Relaxed structures: Fm-3m CdF2(110) on Fm-3m CaF2(110)

1 cell of CdF2(110) on 1 of CaF2(110), with [1-10] along [1-10]; the film is strained by +0.9% and +0.9% in the plane and −0.9% along its normal. The learned potential PET-MAD placed the film on the substrate, for up to three pairs of terminations. DFT then relaxed up to 6 Å on each side of the interface, with the rest of the substrate held and the rest of the film rigid, and the same atoms of each slab alone.

The interface (10 Ca, 10 Cd and 40 F atoms), relaxed in r2SCAN+rVV10:
60
Lattice="3.8374 0 0 0 5.4269 0 0 0 50.4" pbc="T T F"
F 0.003 1.426 7.131
F 0.003 4 7.139
Ca 1.921 2.713 7.319
Ca 0.001 0 8.99
F 1.921 1.349 9.093
F 1.921 4.078 9.095
F 0.001 1.355 10.977
Ca 1.919 2.713 11.013
F 0.001 4.071 10.978
Ca 0 0 12.907
F 1.919 1.357 12.907
F 1.919 4.07 12.907
F 0 1.357 14.825
Ca 1.919 2.713 14.825
F 0 4.07 14.825
Ca 0 0 16.744
F 1.919 1.357 16.744
F 1.919 4.07 16.744
F 0 1.357 18.663
Ca 1.919 2.713 18.663
F 0 4.07 18.663
Ca 3.837 0.002 20.58
F 1.918 1.358 20.578
F 1.918 4.073 20.577
F 3.836 1.361 22.492
Ca 1.918 2.718 22.497
F 3.836 4.075 22.493
Ca 3.836 0.007 24.408
F 1.917 1.364 24.409
F 1.917 4.077 24.408
F 3.835 1.374 26.302
Cd 1.917 2.723 26.311
F 3.835 4.071 26.303
Cd 3.835 0.011 28.185
F 1.916 1.361 28.181
F 1.916 4.089 28.18
F 3.835 1.377 30.055
Cd 1.916 2.726 30.057
F 3.835 4.076 30.056
Cd 3.834 0.014 31.928
F 1.916 1.365 31.929
F 1.916 4.088 31.927
F 3.835 1.375 33.812
Cd 1.916 2.727 33.813
F 3.834 4.079 33.814
Cd 3.834 0.014 35.697
F 1.916 1.365 35.699
F 1.916 4.088 35.697
F 3.835 1.375 37.582
Cd 1.916 2.727 37.582
F 3.834 4.079 37.584
Cd 3.83 0.015 39.428
F 1.909 1.368 39.464
F 1.914 4.085 39.463
F 3.828 1.404 41.294
F 3.825 4.051 41.295
Cd 1.909 2.729 41.432
Cd 3.829 0.013 43.058
F 1.912 4.168 43.248
F 1.905 1.288 43.252

The strained slab of Fm-3m CdF2(110) alone (10 Cd and 20 F atoms), relaxed in r2SCAN+rVV10:
30
Lattice="3.8374 0 0 0 5.4269 0 0 0 30.24" pbc="T T F"
F 3.832 1.46 6.644
F 3.83 4.006 6.644
Cd 1.912 2.733 6.825
Cd 3.831 0.019 8.464
F 1.913 1.346 8.582
F 1.912 4.12 8.581
F 3.833 1.378 10.408
Cd 1.914 2.732 10.447
F 3.833 4.087 10.408
Cd 3.833 0.019 12.292
F 1.915 1.371 12.293
F 1.915 4.094 12.291
F 3.834 1.381 14.176
Cd 1.915 2.733 14.176
F 3.834 4.084 14.178
Cd 3.833 0.019 16.061
F 1.915 1.371 16.062
F 1.915 4.094 16.061
F 3.834 1.381 17.945
Cd 1.915 2.733 17.946
F 3.834 4.084 17.947
Cd 3.829 0.02 19.792
F 1.908 1.374 19.828
F 1.913 4.091 19.827
F 3.827 1.41 21.658
F 3.824 4.057 21.659
Cd 1.908 2.734 21.796
Cd 3.828 0.019 23.422
F 1.904 1.294 23.615
F 1.911 4.174 23.612
